Relaxed point defects in CuBe2GaTe4 (I-42m)

Each is one defect in a periodic cell, named by the atoms that it adds and removes. Nearby atoms may have rearranged, and its site needn't be the most stable one. Unless it was free, the lattice is the bulk crystal's, which may come from another functional.

Te in place of one Be atom (Be11Cu6Ga6Te25, charge +1, atomic moments summing to 0.6 μB), loosely relaxed in r2SCAN:
48
Lattice="2.9202 -8.7607 -5.8451 2.9202 8.7607 -5.8451 8.7607 -2.9202 5.8451" pbc="T T T"
Te 5.509 2.542 -9.132
Be 5.84 -2.921 -8.757
Be 8.876 -0.119 -8.741
Te 4.353 -4.348 -7.385
Te 7.345 -1.501 -7.401
Te 4.059 1.236 -7.089
Ga 5.95 -5.802 -5.913
Cu 2.967 -2.829 -5.91
Cu 8.78 -2.899 -5.818
Ga 5.923 -0.076 -5.751
Te 4.722 -7.68 -4.569
Te 7.344 -4.335 -4.282
Te 13.174 -4.338 -4.265
Te 10.214 -1.457 -4.272
Te 7.375 1.507 -4.278
Te 4.38 4.378 -4.273
Te 4.364 -1.523 -4.242
Be 8.715 -5.878 -2.947
Be 11.593 -3.003 -2.937
Be 5.899 -2.886 -2.893
Be 2.943 0.009 -2.911
Be 8.797 0.027 -2.903
Be 5.891 2.948 -2.942
Be 11.577 3.019 -2.884
Be 8.777 5.862 -2.876
Te 7.199 -7.267 -1.606
Te 10.168 -4.439 -1.584
Te 1.455 -1.463 -1.592
Te 4.487 1.444 -1.611
Te 10.258 -10.216 -1.508
Te 4.553 -4.301 -1.458
Te 7.31 -1.385 -1.549
Te 10.261 1.461 -1.529
Te 7.28 4.436 -1.533
Ga 8.686 -8.712 -0.055
Cu 11.659 5.773 -0.058
Cu 5.873 -5.829 0.023
Ga 2.955 -2.894 0.016
Ga 8.755 -2.898 0.01
Cu 5.873 0.026 -0.006
Ga 8.752 2.94 0.021
Cu 11.61 0.073 0.113
Te 9.977 -6.911 1.336
Te 7.229 -4.344 1.576
Te 4.504 -1.455 1.559
Te 10.226 -1.432 1.617
Te 7.276 1.435 1.574
Be 8.744 0.015 2.951

Cu in place of one Te atom (Be12Cu7Ga6Te23, charge +1), relaxed in r2SCAN:
48
Lattice="2.9202 -8.7607 -5.8451 2.9202 8.7607 -5.8451 8.7607 -2.9202 5.8451" pbc="T T T"
Be 5.86 -2.965 -8.732
Be 8.891 -0.108 -8.723
Te 4.4 1.497 -7.463
Te 7.344 -1.46 -7.437
Te 4.361 -4.398 -7.345
Ga 11.649 -0.011 -5.857
Cu 2.949 2.936 -5.871
Cu 8.753 2.917 -5.852
Cu 8.721 -2.964 -5.828
Ga 5.856 0.018 -5.841
Ga 5.845 5.824 -5.847
Ga 5.586 -6.09 -5.638
Te 7.237 -4.422 -4.322
Te 13.244 -4.315 -4.25
Te 4.351 -1.482 -4.321
Te 10.158 -1.495 -4.297
Te 7.314 1.513 -4.271
Te 4.366 4.342 -4.281
Cu 4.196 -7.462 -4.15
Be 8.76 -5.815 -2.971
Be 5.85 -2.916 -2.964
Be 2.836 -5.717 -2.897
Be 11.675 -2.908 -2.943
Be 2.966 0.026 -2.939
Be 8.752 0.015 -2.929
Be 5.824 2.931 -2.876
Te 10.294 -10.205 -1.559
Te 7.26 -7.251 -1.6
Te 4.424 -4.416 -1.595
Te 10.251 -4.399 -1.59
Te 1.477 -1.398 -1.555
Te 7.262 -1.42 -1.583
Te 10.276 1.447 -1.577
Te 7.289 4.439 -1.554
Te 4.356 1.443 -1.499
Cu 11.682 -5.822 -0.048
Ga 8.776 -2.891 -0.034
Cu 5.875 0.038 -0.032
Ga 8.808 2.957 -0.013
Te 10.242 -7.247 1.505
Te 7.283 -4.394 1.527
Te 4.455 -1.423 1.506
Te 10.285 -1.423 1.529
Te 7.307 1.461 1.536
Be 8.759 -5.805 2.921
Be 5.877 -2.921 2.929
Be 8.809 0.047 2.891
Cu 8.75 -2.937 5.8

Cu in place of one Te atom (Be12Cu7Ga6Te23, charge -1), relaxed in r2SCAN:
48
Lattice="2.9202 -8.7607 -5.8451 2.9202 8.7607 -5.8451 8.7607 -2.9202 5.8451" pbc="T T T"
Be 5.846 -2.862 -8.822
Be 8.639 0.062 -8.578
Be 5.907 2.776 -8.587
Te 4.342 -4.313 -7.527
Te 7.324 -1.542 -7.336
Te 4.313 1.453 -7.339
Ga 5.244 -6.389 -6.058
Cu 3.423 -8.227 -5.91
Cu 8.653 -3.079 -5.754
Ga 5.829 -0.044 -5.819
Ga 11.676 0.011 -5.795
Cu 2.914 2.954 -5.825
Te 7.083 -4.613 -4.393
Te 13.33 -4.163 -4.375
Te 4.334 -1.571 -4.329
Te 10.145 -1.538 -4.282
Te 7.337 1.485 -4.294
Te 4.381 4.391 -4.308
Cu 4.445 -7.261 -3.958
Be 8.677 -5.839 -3.003
Be 5.848 -3.037 -2.995
Be 2.985 -0.023 -2.992
Be 11.7 -2.941 -2.945
Be 8.743 -0.018 -2.916
Be 5.853 2.936 -2.945
Te 4.405 1.436 -1.652
Te 10.301 -10.163 -1.556
Te 10.226 -4.456 -1.614
Te 7.232 -1.478 -1.594
Te 10.266 1.452 -1.566
Te 7.284 4.455 -1.565
Te 7.274 -7.261 -1.518
Te 4.422 -4.432 -1.515
Te 1.486 -1.367 -1.539
Cu 11.65 -5.912 -0.051
Cu 5.817 0.02 -0.062
Cu 5.878 -5.821 0.045
Ga 2.985 -2.86 0.022
Ga 8.781 -2.922 -0.049
Ga 8.838 3.03 -0.003
Te 10.246 -1.43 1.532
Te 7.267 1.495 1.458
Te 10.343 -7.359 1.627
Te 7.305 -4.383 1.582
Te 4.382 -1.297 1.606
Be 8.74 0.097 2.829
Be 8.822 -5.831 2.946
Be 5.857 -2.85 2.94

Cu in place of one Te atom (Be12Cu7Ga6Te23, charge -3), loosely relaxed in r2SCAN:
48
Lattice="2.9202 -8.7607 -5.8451 2.9202 8.7607 -5.8451 8.7607 -2.9202 5.8451" pbc="T T T"
Be 5.624 2.625 -8.985
Be 5.825 -2.85 -8.817
Te 4.423 -4.379 -7.48
Te 7.374 -1.495 -7.439
Te 4.221 1.461 -7.326
Ga 5.843 -0.036 -5.904
Cu 8.69 -3.004 -5.823
Ga 5.281 -6.567 -5.715
Cu 2.927 -7.501 -5.018
Te 7.191 -4.557 -4.427
Te 13.296 -4.119 -4.354
Te 4.369 -1.564 -4.355
Te 10.173 -1.498 -4.316
Te 7.337 1.477 -4.34
Te 4.377 4.41 -4.337
Cu 4.66 -7.116 -3.5
Be 5.933 -8.799 -2.973
Be 8.674 -5.861 -3.015
Be 5.863 -3.088 -3.034
Be 2.989 -0.042 -2.967
Be 8.754 -0.024 -2.956
Be 5.835 2.918 -2.976
Be 11.641 -2.947 -2.926
Te 4.39 -4.608 -1.711
Te 4.432 1.425 -1.651
Te 7.234 -7.334 -1.635
Te 10.222 -4.488 -1.611
Te 7.253 -1.504 -1.628
Te 10.243 1.464 -1.572
Te 7.283 4.437 -1.588
Te 10.343 -10.205 -1.502
Te 1.471 -1.351 -1.517
Cu 11.698 -5.931 -0.08
Ga 3.019 -2.951 -0.134
Ga 8.79 -2.93 -0.058
Cu 5.863 0.005 -0.091
Ga 8.787 -8.652 -0.007
Cu 5.866 -5.867 -0.041
Cu 11.635 0.048 0.039
Ga 8.825 3.028 0.028
Te 7.288 -4.418 1.522
Te 4.498 -1.455 1.523
Te 10.234 -1.444 1.547
Te 7.277 1.448 1.491
Te 10.268 -7.227 1.629
Be 8.813 -5.781 2.948
Be 5.905 -2.897 2.926
Be 8.763 0.07 2.908

Cu in place of one Te atom (Be12Cu7Ga6Te23, charge -2, atomic moments summing to 0.6 μB), loosely relaxed in r2SCAN:
48
Lattice="2.9202 -8.7607 -5.8451 2.9202 8.7607 -5.8451 8.7607 -2.9202 5.8451" pbc="T T T"
Be 5.707 2.65 -8.927
Be 5.828 -2.864 -8.835
Be 8.818 -0.109 -8.763
Te 4.398 -4.347 -7.5
Te 7.345 -1.52 -7.418
Te 4.244 1.46 -7.348
Ga 5.821 -0.039 -5.891
Ga 5.309 -6.435 -5.841
Cu 8.673 -3.038 -5.823
Cu 3.07 -7.521 -5.018
Te 7.159 -4.563 -4.402
Te 13.301 -4.14 -4.36
Te 4.347 -1.569 -4.353
Te 10.141 -1.531 -4.312
Te 7.335 1.472 -4.347
Te 4.372 4.385 -4.337
Cu 4.789 -7.018 -3.532
Be 8.691 -5.855 -3.019
Be 5.844 -3.055 -3.018
Be 2.98 -0.045 -2.97
Be 8.739 -0.026 -2.951
Be 5.846 2.913 -2.982
Be 11.658 -2.958 -2.934
Te 4.36 -4.547 -1.682
Te 4.428 1.428 -1.66
Te 7.236 -7.316 -1.631
Te 10.217 -4.478 -1.611
Te 7.245 -1.494 -1.617
Te 10.247 1.45 -1.579
Te 7.287 4.429 -1.584
Te 10.361 -10.179 -1.458
Te 1.466 -1.373 -1.532
Cu 11.677 -5.923 -0.075
Cu 5.841 -5.849 -0.053
Ga 2.977 -2.942 -0.097
Ga 8.782 -2.926 -0.052
Cu 5.852 0.017 -0.086
Ga 8.739 -8.72 0.012
Cu 11.637 0.028 0.025
Ga 8.832 3.015 0.016
Te 7.288 -4.424 1.525
Te 4.483 -1.444 1.523
Te 7.275 1.454 1.485
Te 10.257 -7.28 1.585
Te 10.23 -1.445 1.551
Be 8.815 -5.808 2.936
Be 5.916 -2.908 2.948
Be 8.759 0.076 2.896

Cu in place of one Ga atom (Be12Cu7Ga5Te24, charge -2), loosely relaxed in r2SCAN:
48
Lattice="2.9202 -8.7607 -5.8451 2.9202 8.7607 -5.8451 8.7607 -2.9202 5.8451" pbc="T T T"
Be 5.917 -2.899 -8.754
Be 8.729 -0.068 -8.756
Be 5.769 2.882 -8.744
Te 4.361 -4.337 -7.401
Te 7.29 -1.452 -7.392
Te 4.381 1.445 -7.389
Ga 5.84 -5.853 -5.85
Cu 8.728 -2.897 -5.877
Cu 2.95 2.891 -5.872
Cu 2.941 -2.893 -5.822
Cu 14.596 -2.927 -5.839
Cu 5.832 -0.009 -5.848
Ga 11.659 0.009 -5.83
Cu 8.733 2.883 -5.81
Ga 5.841 5.807 -5.845
Te 4.346 -7.334 -4.285
Te 13.167 -4.352 -4.275
Te 7.321 -4.347 -4.29
Te 4.389 -1.46 -4.297
Te 10.159 -1.484 -4.295
Te 7.286 1.435 -4.302
Te 4.363 4.316 -4.286
Be 8.726 0.051 -2.951
Be 5.909 2.883 -2.953
Be 8.754 -5.833 -2.919
Be 5.77 -2.911 -2.944
Be 11.7 -2.85 -2.91
Be 2.955 -0.07 -2.941
Be 11.681 2.908 -2.924
Be 8.761 5.831 -2.922
Te 10.25 -10.242 -1.553
Te 7.257 -7.277 -1.565
Te 4.401 -4.446 -1.553
Te 10.258 -4.4 -1.56
Te 7.265 -1.439 -1.565
Te 4.417 1.425 -1.561
Te 1.424 -1.442 -1.543
Te 10.261 1.421 -1.549
Te 7.268 4.422 -1.545
Ga 8.76 -2.911 0.001
Cu 5.849 -0.006 -0.003
Ga 8.779 2.935 -0.016
Te 10.252 -7.261 1.543
Te 4.422 -1.445 1.544
Te 7.268 -4.418 1.555
Te 10.273 -1.439 1.564
Te 7.281 1.435 1.553
Be 8.785 0.001 2.919

Cu in place of one Ga atom (Be12Cu7Ga5Te24, charge -1, atomic moments summing to 0.8 μB), relaxed in r2SCAN:
48
Lattice="2.9202 -8.7607 -5.8451 2.9202 8.7607 -5.8451 8.7607 -2.9202 5.8451" pbc="T T T"
Be 5.873 -2.903 -8.762
Be 8.752 -0.033 -8.778
Be 5.808 2.886 -8.759
Te 4.35 -4.335 -7.4
Te 7.28 -1.423 -7.417
Te 4.396 1.417 -7.41
Ga 5.842 -5.846 -5.86
Cu 8.708 -2.874 -5.878
Cu 2.969 2.866 -5.867
Cu 2.935 -2.895 -5.819
Cu 5.84 0 -5.821
Cu 8.746 2.889 -5.815
Ga 5.843 5.815 -5.847
Te 4.353 -7.334 -4.299
Te 13.162 -4.352 -4.289
Te 7.311 -4.339 -4.292
Te 4.371 -1.459 -4.292
Te 10.168 -1.479 -4.298
Te 7.316 1.446 -4.29
Te 4.365 4.319 -4.28
Be 8.754 -5.828 -2.924
Be 5.775 -2.902 -2.934
Be 11.68 -2.888 -2.925
Be 2.941 -0.062 -2.929
Be 8.737 0.032 -2.928
Be 5.886 2.873 -2.937
Be 8.761 5.837 -2.924
Te 10.255 -10.249 -1.557
Te 7.263 -7.268 -1.565
Te 10.252 -4.406 -1.557
Te 7.264 -1.438 -1.556
Te 4.409 1.417 -1.558
Te 4.407 -4.444 -1.546
Te 1.42 -1.442 -1.539
Te 10.275 1.41 -1.543
Te 7.255 4.425 -1.547
Ga 8.754 -8.75 -0.002
Ga 8.755 -2.918 0.003
Cu 5.849 -0.004 -0.001
Ga 8.768 2.923 -0.003
Cu 11.676 5.835 0.002
Te 4.422 -1.442 1.546
Te 10.259 -7.274 1.551
Te 7.268 -4.422 1.563
Te 10.264 -1.445 1.566
Te 7.272 1.433 1.558
Be 8.774 -5.853 2.92
Be 8.778 0.003 2.918

Be in place of one Te atom (Be13Cu6Ga6Te23, charge +2), relaxed in r2SCAN:
48
Lattice="2.9202 -8.7607 -5.8451 2.9202 8.7607 -5.8451 8.7607 -2.9202 5.8451" pbc="T T T"
Be 5.94 -2.766 -8.903
Be 9.122 -0.383 -8.391
Be 5.517 3.139 -8.331
Te 4.489 -4.394 -7.554
Te 7.352 -1.542 -7.338
Te 4.333 1.382 -7.333
Cu 3.595 -7.89 -5.883
Be 3.152 -5.659 -5.946
Cu 2.963 -3.221 -5.911
Ga 5.527 -6.338 -5.772
Cu 8.666 -3.106 -5.76
Ga 5.864 -0.055 -5.762
Cu 2.954 2.931 -5.827
Cu 8.734 2.877 -5.771
Ga 11.551 -0.09 -5.749
Te 13.326 -4.166 -4.364
Te 7.139 -4.621 -4.336
Te 4.327 -1.625 -4.334
Te 4.385 4.364 -4.274
Te 10.109 -1.618 -4.224
Te 7.316 1.459 -4.222
Be 8.754 -5.91 -2.979
Be 5.832 -3.032 -2.978
Be 2.992 -0.047 -2.971
Be 11.695 -3.022 -2.921
Be 8.75 -0.038 -2.885
Be 5.846 2.923 -2.868
Be 8.779 5.726 -2.947
Be 11.647 3.087 -2.762
Te 10.274 -4.554 -1.574
Te 7.266 -1.531 -1.588
Te 4.415 1.38 -1.577
Te 10.3 1.43 -1.556
Te 10.335 -10.133 -1.501
Te 7.265 -7.286 -1.499
Te 4.4 -4.429 -1.485
Te 7.305 4.414 -1.523
Te 1.491 -1.269 -1.437
Ga 8.823 -2.966 -0.061
Cu 5.913 -0.005 -0.066
Ga 8.883 2.993 0.017
Ga 2.945 -2.87 0.07
Te 10.281 -1.477 1.518
Te 7.322 1.456 1.477
Te 10.238 -7.347 1.607
Te 7.319 -4.425 1.552
Te 4.546 -1.424 1.576
Be 8.803 0.053 2.782

Be in place of one Te atom (Be13Cu6Ga6Te23, charge -2), loosely relaxed in r2SCAN:
48
Lattice="2.9202 -8.7607 -5.8451 2.9202 8.7607 -5.8451 8.7607 -2.9202 5.8451" pbc="T T T"
Be 5.76 2.684 -8.93
Be 5.839 -2.881 -8.807
Te 4.418 -4.381 -7.473
Te 7.373 -1.52 -7.416
Te 4.289 1.45 -7.365
Ga 5.848 -0.059 -5.887
Ga 5.471 -6.346 -5.774
Cu 8.689 -3.021 -5.818
Cu 2.951 -6.935 -5.162
Te 7.206 -4.54 -4.378
Te 13.266 -4.226 -4.35
Te 4.357 -1.574 -4.342
Te 10.169 -1.529 -4.306
Te 7.335 1.46 -4.321
Te 4.378 4.362 -4.323
Be 4.568 -7.339 -3.907
Be 5.84 -8.723 -2.982
Be 8.706 -5.866 -2.977
Be 5.848 -3.057 -3.004
Be 2.965 -0.072 -2.955
Be 5.839 2.893 -2.956
Be 11.685 -2.972 -2.937
Be 8.751 -0.036 -2.941
Te 4.377 -4.548 -1.664
Te 7.266 -7.311 -1.585
Te 10.239 -4.479 -1.602
Te 7.253 -1.503 -1.605
Te 4.419 1.396 -1.631
Te 10.252 1.431 -1.561
Te 7.283 4.405 -1.564
Te 10.325 -10.177 -1.513
Te 1.45 -1.372 -1.505
Cu 11.689 -5.938 -0.065
Ga 2.972 -2.947 -0.082
Cu 5.845 -0.026 -0.057
Ga 8.742 -8.712 0.012
Cu 5.85 -5.86 -0.032
Ga 8.783 -2.945 -0.043
Cu 11.664 -0.004 0.022
Ga 8.817 2.98 0.028
Te 7.283 -4.426 1.545
Te 4.454 -1.458 1.546
Te 7.27 1.44 1.495
Te 10.236 -7.261 1.597
Te 10.24 -1.464 1.553
Be 5.869 -2.94 2.921
Be 8.769 0.071 2.887
Be 8.799 -5.798 2.963

Be in place of one Te atom (Be13Cu6Ga6Te23, charge -4), relaxed in r2SCAN:
48
Lattice="2.9202 -8.7607 -5.8451 2.9202 8.7607 -5.8451 8.7607 -2.9202 5.8451" pbc="T T T"
Be 8.411 -0.259 -9.158
Be 5.753 -2.994 -8.725
Te 4.277 -4.454 -7.418
Te 7.298 -1.604 -7.398
Te 4.332 1.488 -7.394
Ga 5.832 -0.027 -5.896
Cu 8.853 -2.859 -5.818
Cu 2.928 2.916 -5.836
Ga 5.416 -6.189 -5.565
Cu 4.036 -8.704 -4.994
Te 7.257 -4.279 -4.461
Te 13.289 -4.273 -4.295
Te 4.317 -1.497 -4.327
Te 10.301 -1.409 -4.307
Te 7.357 1.452 -4.313
Te 4.378 4.374 -4.306
Be 4.589 -7.089 -3.717
Be 8.508 -5.827 -3.097
Be 3.029 -5.88 -2.968
Be 5.852 -2.947 -2.988
Be 11.666 -2.925 -2.949
Be 8.816 -0.054 -2.949
Be 2.952 0.033 -2.924
Be 5.852 2.9 -2.938
Te 6.632 -7.187 -2.167
Te 10.156 -4.512 -1.637
Te 4.4 -4.376 -1.551
Te 7.263 -1.439 -1.58
Te 4.378 1.49 -1.581
Te 7.307 4.42 -1.571
Te 10.304 -10.327 -1.527
Te 10.257 1.46 -1.53
Te 1.428 -1.257 -1.433
Ga 8.699 -8.295 -0.295
Cu 5.843 -5.882 -0.064
Ga 8.769 -2.97 -0.056
Ga 2.972 -2.856 -0.054
Cu 5.807 0.016 -0.061
Cu 11.615 -5.896 -0.023
Ga 8.79 2.973 0.064
Te 7.315 -4.503 1.504
Te 10.221 -1.443 1.515
Te 7.204 1.447 1.54
Te 4.474 -1.485 1.555
Te 10.339 -7.218 1.764
Be 5.951 -2.933 2.918
Be 8.663 -0.072 2.925
Be 8.855 -5.802 2.994

Be in place of one Te atom (Be13Cu6Ga6Te23, charge +1, atomic moments summing to 0.5 μB), loosely relaxed in r2SCAN:
48
Lattice="2.9202 -8.7607 -5.8451 2.9202 8.7607 -5.8451 8.7607 -2.9202 5.8451" pbc="T T T"
Be 5.889 -2.842 -8.832
Be 5.716 2.959 -8.83
Be 9.094 -0.386 -8.434
Te 4.45 -4.446 -7.465
Te 7.339 -1.544 -7.35
Te 4.368 1.463 -7.428
Cu 2.961 2.915 -5.855
Ga 5.595 -6.395 -5.796
Cu 8.676 -3.086 -5.765
Ga 5.828 -0.01 -5.829
Ga 11.566 -0.03 -5.76
Cu 8.708 2.921 -5.836
Ga 5.851 5.823 -5.841
Cu 3.6 -7.856 -5.744
Be 3.255 -5.672 -5.403
Te 4.332 -1.602 -4.356
Te 7.167 -4.618 -4.349
Te 13.319 -4.205 -4.333
Te 7.331 1.464 -4.271
Te 4.373 4.345 -4.273
Te 10.127 -1.596 -4.24
Be 8.756 -5.902 -2.974
Be 5.839 -3.034 -2.997
Be 2.989 -0.053 -2.969
Be 11.713 -3.001 -2.906
Be 8.752 -0.03 -2.904
Be 5.874 2.922 -2.908
Be 8.795 5.79 -2.89
Be 11.589 3.126 -2.741
Te 4.361 -4.456 -1.611
Te 10.285 -4.544 -1.564
Te 7.277 -1.534 -1.601
Te 4.472 1.363 -1.622
Te 7.241 -7.287 -1.535
Te 10.269 1.445 -1.533
Te 7.306 4.414 -1.52
Te 10.368 -10.123 -1.433
Te 1.476 -1.254 -1.41
Cu 5.923 -0.023 -0.061
Cu 11.684 -6.174 -0.015
Ga 8.818 -2.97 -0.049
Ga 8.859 2.99 0.049
Te 10.284 -1.475 1.52
Te 4.516 -1.449 1.549
Te 7.315 1.436 1.504
Te 7.266 -4.392 1.556
Te 10.089 -7.206 1.651
Be 8.799 0.03 2.838

Be in place of one Te atom (Be13Cu6Ga6Te23, charge -1, atomic moments summing to 0.6 μB), loosely relaxed in r2SCAN:
48
Lattice="2.9202 -8.7607 -5.8451 2.9202 8.7607 -5.8451 8.7607 -2.9202 5.8451" pbc="T T T"
Be 5.803 2.68 -8.865
Be 5.825 -2.906 -8.829
Be 8.836 -0.084 -8.734
Te 4.394 -4.381 -7.464
Te 7.333 -1.507 -7.434
Te 4.28 1.445 -7.371
Ga 5.816 -0.046 -5.87
Ga 5.518 -6.258 -5.847
Cu 8.699 -3.002 -5.844
Ga 11.639 0 -5.825
Cu 3.027 -6.936 -5.134
Te 7.207 -4.506 -4.389
Te 13.256 -4.254 -4.352
Te 4.337 -1.57 -4.341
Te 10.146 -1.546 -4.299
Te 7.325 1.456 -4.322
Te 4.364 4.348 -4.326
Be 4.69 -7.209 -3.899
Be 8.72 -5.854 -3.007
Be 5.834 -3.034 -3.002
Be 2.944 -0.067 -2.961
Be 5.838 2.899 -2.966
Be 11.683 -2.99 -2.941
Be 8.739 -0.034 -2.937
Be 8.812 5.806 -2.899
Te 7.26 -7.28 -1.591
Te 4.374 -4.526 -1.645
Te 10.225 -4.479 -1.598
Te 7.239 -1.498 -1.606
Te 4.412 1.402 -1.643
Te 10.246 1.424 -1.569
Te 7.279 4.405 -1.572
Te 10.348 -10.178 -1.478
Te 1.44 -1.38 -1.513
Cu 11.67 -5.93 -0.058
Ga 2.935 -2.951 -0.072
Cu 5.84 -0.007 -0.068
Cu 5.834 -5.852 -0.019
Ga 8.767 -2.944 -0.043
Cu 11.65 -0.008 0.011
Ga 8.811 2.967 0.014
Te 7.292 -4.438 1.549
Te 4.461 -1.458 1.526
Te 10.227 -1.465 1.542
Te 7.268 1.433 1.491
Te 10.251 -7.312 1.574
Be 8.761 0.056 2.878
Be 8.806 -5.821 2.966

Be in place of one Te atom (Be13Cu6Ga6Te23, charge -3, atomic moments summing to 0.6 μB), relaxed in r2SCAN:
48
Lattice="2.9202 -8.7607 -5.8451 2.9202 8.7607 -5.8451 8.7607 -2.9202 5.8451" pbc="T T T"
Be 5.766 2.671 -8.983
Be 5.838 -2.907 -8.802
Te 4.408 -4.387 -7.46
Te 7.367 -1.528 -7.407
Te 4.291 1.451 -7.372
Ga 5.838 -0.064 -5.887
Cu 8.733 -2.989 -5.823
Cu 2.924 2.94 -5.832
Ga 5.459 -6.322 -5.684
Cu 2.976 -7.052 -5.153
Te 7.272 -4.499 -4.397
Te 13.27 -4.234 -4.343
Te 4.349 -1.567 -4.328
Te 10.194 -1.513 -4.306
Te 7.32 1.462 -4.314
Te 4.392 4.384 -4.32
Be 4.579 -7.301 -3.835
Be 5.836 -8.729 -2.984
Be 8.701 -5.863 -2.973
Be 5.842 -3.098 -3.022
Be 11.69 -2.971 -2.936
Be 2.922 -0.059 -2.947
Be 8.748 -0.037 -2.944
Be 5.806 2.896 -2.945
Te 4.372 -4.65 -1.757
Te 7.251 -7.3 -1.584
Te 10.237 -4.471 -1.595
Te 7.233 -1.51 -1.613
Te 4.389 1.395 -1.607
Te 10.247 1.436 -1.568
Te 7.291 4.394 -1.56
Te 10.362 -10.214 -1.504
Te 1.377 -1.337 -1.534
Cu 11.69 -5.929 -0.061
Ga 3.039 -2.905 -0.141
Ga 8.772 -8.709 -0.03
Cu 5.827 -5.859 -0.033
Ga 8.77 -2.939 -0.043
Cu 5.832 -0.034 -0.049
Ga 8.817 2.969 0.05
Te 7.253 -4.418 1.523
Te 10.243 -1.442 1.522
Te 7.264 1.427 1.507
Te 10.232 -7.259 1.584
Te 4.487 -1.43 1.633
Be 8.786 -5.785 2.929
Be 5.872 -2.923 2.943
Be 8.774 0.055 2.892

Be in place of one Ga atom (Be13Cu6Ga5Te24, charge -1), relaxed in r2SCAN:
48
Lattice="2.9202 -8.7607 -5.8451 2.9202 8.7607 -5.8451 8.7607 -2.9202 5.8451" pbc="T T T"
Be 5.872 -2.889 -8.724
Be 8.725 -0.032 -8.727
Be 5.812 2.879 -8.721
Te 4.346 -4.349 -7.395
Te 7.254 -1.412 -7.314
Te 4.432 1.409 -7.308
Cu 8.747 -2.899 -5.862
Be 5.84 -0.009 -5.856
Cu 2.942 2.901 -5.864
Ga 5.839 5.824 -5.851
Ga 5.839 -5.85 -5.847
Cu 2.943 -2.904 -5.812
Ga 11.678 0.005 -5.835
Cu 8.724 2.895 -5.83
Te 4.433 -1.409 -4.373
Te 7.244 1.398 -4.378
Te 4.349 -7.336 -4.276
Te 7.334 -4.353 -4.291
Te 13.176 -4.351 -4.282
Te 10.204 -1.499 -4.275
Te 4.342 4.353 -4.278
Be 5.812 -2.89 -2.972
Be 2.957 -0.032 -2.971
Be 8.719 0.016 -2.971
Be 5.865 2.876 -2.975
Be 8.759 -5.843 -2.92
Be 11.723 -2.894 -2.878
Be 11.682 2.908 -2.93
Be 8.751 5.83 -2.923
Te 10.25 -10.255 -1.555
Te 7.266 -7.27 -1.55
Te 4.417 -4.406 -1.571
Te 1.442 -1.431 -1.574
Te 7.256 -1.432 -1.561
Te 4.409 1.422 -1.567
Te 10.245 1.413 -1.572
Te 7.254 4.401 -1.567
Te 10.256 -4.419 -1.548
Ga 8.752 -2.924 -0.007
Cu 0.012 -0.008 -0.004
Cu 5.829 -0.006 0.005
Ga 8.77 2.926 -0.013
Te 10.266 -7.282 1.569
Te 7.257 -4.423 1.553
Te 4.393 -1.435 1.569
Te 10.253 -1.437 1.55
Te 7.274 1.429 1.553
Be 8.77 -0.007 2.917

Ga in place of one Te atom (Be12Cu6Ga7Te23, charge +1), relaxed in r2SCAN:
48
Lattice="2.9202 -8.7607 -5.8451 2.9202 8.7607 -5.8451 8.7607 -2.9202 5.8451" pbc="T T T"
Be 5.864 -2.92 -8.787
Be 5.637 2.869 -8.655
Be 9.094 -0.387 -8.428
Te 4.394 -4.322 -7.43
Te 7.3 -1.492 -7.373
Te 4.244 1.456 -7.307
Ga 5.72 -6.073 -5.912
Cu 8.717 -2.971 -5.802
Ga 5.827 0.027 -5.793
Ga 5.862 5.796 -5.835
Ga 11.645 0.035 -5.743
Ga 3.888 -6.953 -4.484
Te 7.238 -4.458 -4.33
Te 4.352 -1.531 -4.302
Te 10.144 -1.517 -4.259
Te 7.357 1.498 -4.275
Te 4.36 4.348 -4.282
Te 13.22 -4.281 -4.245
Be 8.745 -5.847 -2.973
Be 5.833 -2.98 -2.956
Be 2.984 0.013 -2.953
Be 11.636 -2.938 -2.886
Be 8.741 -0.009 -2.896
Be 5.874 2.936 -2.938
Be 11.668 2.96 -2.871
Te 7.262 -7.28 -1.555
Te 4.379 -4.469 -1.594
Te 10.209 -4.443 -1.556
Te 7.251 -1.469 -1.568
Te 4.469 1.429 -1.614
Te 7.282 4.456 -1.554
Te 10.281 -10.114 -1.523
Te 1.514 -1.387 -1.525
Te 10.251 1.447 -1.538
Cu 11.579 5.799 -0.113
Cu 11.678 -5.859 -0.024
Cu 5.83 -5.832 -0.002
Ga 8.765 -2.908 0.004
Cu 5.888 0.031 -0.033
Ga 8.778 2.971 -0.01
Cu 11.633 0.029 0.056
Te 4.497 -1.446 1.525
Te 7.294 1.457 1.531
Te 10.258 -7.227 1.607
Te 7.282 -4.418 1.563
Te 10.244 -1.437 1.595
Be 8.809 0.082 2.897
Be 5.91 -2.937 2.958

Ga in place of one Te atom (Be12Cu6Ga7Te23, charge +3), loosely relaxed in r2SCAN:
48
Lattice="2.9202 -8.7607 -5.8451 2.9202 8.7607 -5.8451 8.7607 -2.9202 5.8451" pbc="T T T"
Ga 6.602 0.865 -9.667
Be 5.837 -2.946 -8.804
Be 9.035 -0.285 -8.526
Be 5.567 3.161 -8.526
Te 4.305 -4.309 -7.423
Te 7.29 -1.482 -7.409
Te 4.321 1.458 -7.394
Ga 6.158 -5.536 -6.183
Cu 8.75 -2.994 -5.813
Ga 5.843 0.023 -5.761
Ga 11.656 -0.012 -5.809
Ga 5.842 5.849 -5.818
Te 4.325 -1.488 -4.282
Te 10.151 -1.502 -4.287
Te 7.374 1.509 -4.304
Te 4.367 4.346 -4.289
Te 7.29 -4.371 -4.227
Te 13.148 -4.345 -4.247
Be 5.89 2.922 -2.97
Be 8.793 -5.878 -2.934
Be 5.794 -2.886 -2.916
Be 11.598 -2.938 -2.918
Be 2.919 0.028 -2.947
Be 8.744 -0.004 -2.925
Te 7.269 -7.269 -1.564
Te 4.402 -4.417 -1.554
Te 10.219 -4.429 -1.551
Te 7.26 -1.428 -1.566
Te 4.48 1.402 -1.595
Te 10.272 1.437 -1.595
Te 7.269 4.44 -1.585
Te 10.284 -10.198 -1.54
Te 1.47 -1.391 -1.532
Ga 8.746 2.907 -0.087
Cu 11.556 5.731 -0.063
Cu 5.859 -5.828 -0.012
Cu 11.675 -5.808 0.001
Ga 8.745 -2.913 -0.008
Cu 5.905 0.032 0
Cu 11.647 0.056 0.019
Te 10.239 -7.234 1.54
Te 7.276 -4.399 1.55
Te 4.477 -1.424 1.52
Te 10.273 -1.44 1.532
Te 7.318 1.45 1.553
Be 8.746 -5.792 2.93
Be 5.887 -2.925 2.934
Be 8.807 -0.008 2.867
